Relaxed surfaces of Pb4O3Br2 (Ccce)

Miller indices refer to the conventional cell with roughly a = 5.6 Å, b = 12.8 Å, c = 11.4 Å. A slab's termination, or an adsorbate's site, needn't be the most stable one. Unless it was free, the lattice is the bulk crystal's, which may come from another functional.

A (111) slab (12 Br, 18 O and 24 Pb atoms), relaxed in r2SCAN+rVV10:
54
Lattice="7.0937 0 0 2.3432 12.2283 0 0 0 28.1973" pbc="T T F"
Pb 2.773 5.773 7.216
Br 8.39 8.755 7.533
O 3.433 3.825 8.013
O 4.893 9.907 8.115
Pb 6.477 11.394 8.248
Br 7.226 5.151 8.332
Pb 1.757 2.381 8.466
Pb 3.12 10.853 9.032
O 3.5 6.478 9.196
O 2.534 0.296 9.384
Pb 5.282 8.057 9.358
Br 6.001 1.584 9.953
Pb 4.341 4.315 9.964
Pb 1.852 7.576 10.441
O 3.526 9.154 10.527
O 2.444 3.021 10.556
Br 7.167 10.265 10.944
Pb 3.134 1.04 11.503
Pb 7.661 3.615 11.922
Br 5.886 6.637 12.325
O 1.224 1.603 12.816
O 2.421 7.675 12.806
Pb 4.072 9.257 12.853
Pb 6.449 0.244 13.281
Br 4.804 3.054 13.452
Pb 7.797 8.75 13.935
O 1.239 4.312 14.076
O 2.404 10.371 14.121
Pb 2.94 5.933 14.262
Br 5.932 11.629 14.745
Pb 1.944 2.211 14.917
Pb 6.664 5.427 15.345
O 7.17 0.852 15.382
O 8.315 7.009 15.391
Br 4.851 8.047 15.872
Pb 3.076 11.068 16.275
Pb 5.259 1.415 16.695
Br 3.569 4.419 17.253
O 8.293 11.663 17.642
O 7.21 5.529 17.67
Pb 1.791 7.107 17.756
Br 2.393 0.872 18.244
Pb 6.396 10.369 18.233
O 5.86 2.159 18.813
Pb 5.455 6.627 18.839
O 7.237 8.206 19.001
Pb 7.617 3.83 19.165
Pb 6.637 0.075 19.732
Pb 4.259 3.289 19.949
Br 3.511 9.533 19.865
O 5.844 4.776 20.082
O 7.304 10.859 20.184
Br 2.346 5.929 20.664
Pb 7.964 8.911 20.981

A (112) slab (12 Br, 18 O and 24 Pb atoms), relaxed in r2SCAN+rVV10:
54
Lattice="7.0937 0 0 -2.4073 15.2575 0 0 0 25.2338" pbc="T T F"
Pb 0.511 14.273 7.296
Pb 5.222 6.115 7.598
Pb 4.148 2.519 7.666
O 5.862 4.034 7.71
Pb -0.627 10.945 7.727
O 4.436 0.232 8.127
Br 2.56 5.225 8.43
Br 1.158 1.128 8.542
Br 4.364 12.627 8.509
O 0.598 12.578 8.687
Br 3.753 8.918 8.777
O -0.112 9.947 9.623
Pb -0.342 3.826 9.706
O 5.932 6.137 9.717
O 4.858 2.469 9.857
Pb 5.466 0.188 10.076
Pb 0.481 7.708 10.327
Pb 1.663 11.368 10.298
Pb 5.311 10.467 11.14
Pb 2.913 2.515 11.201
Pb 4.209 6.847 11.205
O 3.582 0.342 11.511
Pb -0.672 14.16 11.494
O -1.181 8.305 11.782
O -0.005 11.894 11.835
Br 1.17 5.425 12.537
Br 0.139 1.494 12.595
Br 3.439 13.003 12.639
Br 2.409 9.072 12.697
O 3.584 2.603 13.399
O 4.76 6.191 13.452
Pb 4.251 0.337 13.74
O -0.003 14.155 13.723
Pb -0.631 7.65 14.029
Pb 0.666 11.982 14.033
Pb 5.361 4.03 14.094
Pb 1.916 3.129 14.935
Pb 3.098 6.789 14.906
Pb -1.888 14.309 15.158
O -1.279 12.028 15.376
O 4.741 8.36 15.517
Pb 3.92 10.671 15.527
O 3.691 4.55 15.611
O 2.981 1.919 16.547
Br -0.174 5.578 16.457
Br 6.308 1.87 16.725
Br 2.421 13.369 16.691
Br 1.019 9.272 16.803
O -0.857 14.265 17.107
Pb 4.206 3.552 17.507
O 4.811 10.463 17.524
Pb 5.451 8.381 17.636
Pb -0.569 11.978 17.568
Pb 3.068 0.224 17.938

A (001) slab (4 Br, 6 O and 8 Pb atoms), relaxed in r2SCAN+rVV10 with the first 6 atoms held:
18
Lattice="5.7658 0 0 2.8829 6.4815 0 0 0 25.4553" pbc="T T F"
O 0 0 11.2
Br 4.324 3.241 12.588
Pb 1.206 1.314 12.728
Pb 7.443 5.167 12.728
O 2.883 0 13.737
O 0 0 14.181
Pb 6.666 5.292 7.523
O 8.432 6.271 8.276
Br 1.495 2.815 8.801
O 5.846 6.127 9.393
Pb 4.532 1.264 9.667
Pb 3.918 5.061 9.7
Pb 4.091 1.359 15.175
Pb 4.525 5.25 15.317
Br 7.222 3.403 15.56
O 2.551 0.356 16.592
Pb 1.785 1.769 17.997
Br 4.273 2.992 18.341

A (001) slab (4 Br, 6 O and 8 Pb atoms), relaxed in r2SCAN+rVV10 with the first 8 atoms held:
18
Lattice="5.7658 0 0 2.8829 6.4815 0 0 0 25.0117" pbc="T T F"
Br 4.324 3.241 11.135
Pb 1.206 1.314 11.274
Pb 7.443 5.167 11.274
O 2.883 0 12.284
O 0 0 12.728
Pb 4.089 1.314 13.737
Pb 4.56 5.167 13.737
Br 1.441 3.241 13.877
Br 1.441 3.241 8.218
Pb 4.281 1.317 8.638
Pb 4.368 5.164 8.638
O 2.883 0 9.575
O 0 0 9.732
O 2.883 0 15.28
O 0 0 15.436
Pb 1.398 1.317 16.373
Pb 7.251 5.164 16.373
Br 4.324 3.241 16.794

A (111) slab (20 Br, 30 O and 40 Pb atoms), relaxed in r2SCAN+rVV10 with the first 34 atoms held:
90
Lattice="7.0937 0 0 2.3432 12.2283 0 0 0 37.7057" pbc="T T F"
Pb 2.926 5.908 14.244
Br 5.954 11.651 14.697
Pb 1.946 2.201 14.917
Pb 6.639 5.418 15.269
O 7.158 0.86 15.383
O 8.329 6.975 15.383
Br 4.782 8.012 15.878
Pb 3.118 11.072 16.233
Pb 5.276 1.342 16.718
Br 3.611 4.402 17.074
O 7.158 5.439 17.569
O 8.329 11.554 17.569
Pb 1.755 6.996 17.682
Pb 6.447 10.212 18.034
Br 2.439 0.763 18.255
Pb 5.467 6.506 18.707
O 5.986 2.015 18.853
O 7.158 8.129 18.853
Pb 7.677 3.638 18.998
Br 3.611 9.382 19.451
Pb 9.04 12.16 19.671
Pb 4.295 3.149 20.023
O 5.986 4.705 20.137
O 7.158 10.819 20.137
Br 2.439 5.742 20.632
Pb 7.868 8.803 20.987
Pb 5.276 11.3 21.473
Br 1.268 2.133 21.828
O 4.815 3.17 22.323
O 5.986 9.284 22.323
Pb 6.505 4.726 22.437
Pb 4.104 7.943 22.789
Br 2.439 10.721 23.009
Pb 3.124 4.237 23.462
Pb 2.775 5.772 7.205
Br 8.399 8.758 7.51
O 3.436 3.825 8.004
O 4.896 9.915 8.094
Pb 6.483 11.395 8.236
Br 7.226 5.151 8.319
Pb 1.759 2.381 8.454
Pb 3.125 10.857 9.016
O 3.504 6.478 9.182
Pb 5.285 8.058 9.332
O 2.538 0.299 9.367
Br 6.005 1.583 9.936
Pb 4.34 4.318 9.955
Pb 1.85 7.584 10.423
O 2.444 3.022 10.545
O 3.535 9.157 10.508
Br 7.169 10.262 10.937
Pb 3.14 1.039 11.489
Pb 7.661 3.601 11.907
Br 5.903 6.654 12.282
O 1.234 1.597 12.806
O 2.402 7.697 12.784
Pb 4.068 9.251 12.828
Pb 6.45 0.25 13.26
Br 4.805 3.038 13.447
Pb 7.809 8.755 13.927
O 1.231 4.283 14.067
O 2.403 10.376 14.088
O 4.819 5.861 23.639
O 5.991 11.996 23.618
Pb 5.335 1.389 23.779
Br 8.339 7.106 24.259
Pb 6.694 9.894 24.446
Pb 1.982 0.893 24.878
O 3.648 2.448 24.921
O 4.816 8.547 24.9
Br 7.241 3.491 25.424
Pb 5.483 6.544 25.799
Pb 2.91 9.106 26.217
Br 8.318 12.111 26.768
O 2.515 0.987 27.198
O 3.606 7.122 27.161
Pb 4.2 2.561 27.283
Pb 1.71 5.826 27.751
Br 7.139 8.561 27.769
O 3.512 9.846 28.338
Pb 0.765 2.086 28.373
O 2.546 3.667 28.524
Pb 5.268 11.516 28.69
Pb 4.291 7.763 29.252
Br 5.918 4.993 29.387
Pb 9.004 10.978 29.47
O 1.154 0.229 29.611
O 2.614 6.32 29.702
Br 4.745 1.386 30.196
Pb 3.275 4.373 30.501

A (112) slab (20 Br, 30 O and 40 Pb atoms), relaxed in r2SCAN+rVV10 with the first 32 atoms held:
90
Lattice="7.0937 0 0 -2.4073 15.2575 0 0 0 32.8544" pbc="T T F"
O 4.75 6.178 13.416
O 3.579 2.525 13.569
Pb 4.289 0.29 13.698
O 0 14.128 13.723
Pb 0.711 11.947 13.902
Pb -0.652 7.622 14.009
Pb 5.27 4.021 14.214
Pb 3.06 6.837 14.831
Pb 1.888 3.237 15.035
Pb -1.882 14.169 15.142
Pb 4.04 10.569 15.346
O -1.172 11.988 15.321
O 4.75 8.334 15.475
O 3.579 4.68 15.628
Br 5.954 1.709 16.433
Br 0.032 5.511 16.421
Br 1.204 9.338 16.433
Br 2.375 13.14 16.421
O 2.407 2.54 17.227
O -1.172 14.144 17.38
O 4.75 10.49 17.533
Pb -0.461 11.91 17.508
Pb 5.461 8.309 17.713
Pb 4.098 3.984 17.819
Pb 2.926 0.383 18.024
Pb 0.716 3.199 18.641
Pb 4.231 14.857 18.845
Pb 2.868 10.531 18.952
O 3.579 8.35 19.132
Pb 1.697 6.931 19.156
O 2.407 4.696 19.285
O 1.236 1.042 19.438
Pb 0.498 14.286 7.225
Pb 5.219 6.095 7.586
Pb -0.619 10.869 7.618
Pb 4.128 2.511 7.667
O 5.853 4.013 7.711
O 4.438 0.212 8.093
Br 2.551 5.212 8.435
O 0.674 12.494 8.46
Br 4.469 12.645 8.471
Br 1.203 1.154 8.629
Br 3.765 8.926 8.711
O -0.074 9.926 9.544
Pb -0.356 3.817 9.713
O 5.928 6.131 9.7
O 4.835 2.453 9.855
Pb 5.458 0.188 10.048
Pb 1.678 11.387 10.17
Pb 0.494 7.701 10.304
Pb 5.335 10.469 11.048
Pb 4.217 6.844 11.188
Pb 2.933 2.525 11.285
O 3.586 0.35 11.508
Pb -0.7 14.19 11.484
O 0.008 11.954 11.681
O -1.167 8.313 11.759
Br 1.184 5.373 12.537
Br 0.098 1.515 12.593
Br 2.388 9.108 12.563
Br 3.54 12.962 12.615
Br 0.039 9.516 20.239
Br 4.803 1.848 20.317
Br 5.888 5.705 20.261
Br 1.191 13.371 20.292
O 4.746 14.165 21.095
O 3.571 10.524 21.173
O 2.4 6.871 21.347
Pb 4.279 8.288 21.371
Pb 3.053 4.695 21.57
Pb 1.769 0.377 21.666
Pb -1.756 12.01 21.807
Pb 3.085 14.777 22.551
Pb 1.901 11.091 22.684
Pb 0.528 7.033 22.807
O 1.151 4.767 22.999
Pb 6.342 3.404 23.141
O 0.058 1.09 23.155
O 3.653 12.552 23.31
Br -0.186 13.553 24.144
Br 4.783 6.067 24.225
Br 3.436 2.009 24.419
Br -0.89 9.834 24.383
O 2.904 9.984 24.394
O 1.548 7.009 24.761
O 0.133 3.207 25.144
Pb 1.858 4.71 25.187
Pb 4.198 11.609 25.236
Pb 0.767 1.126 25.269
Pb 3.081 8.192 25.629
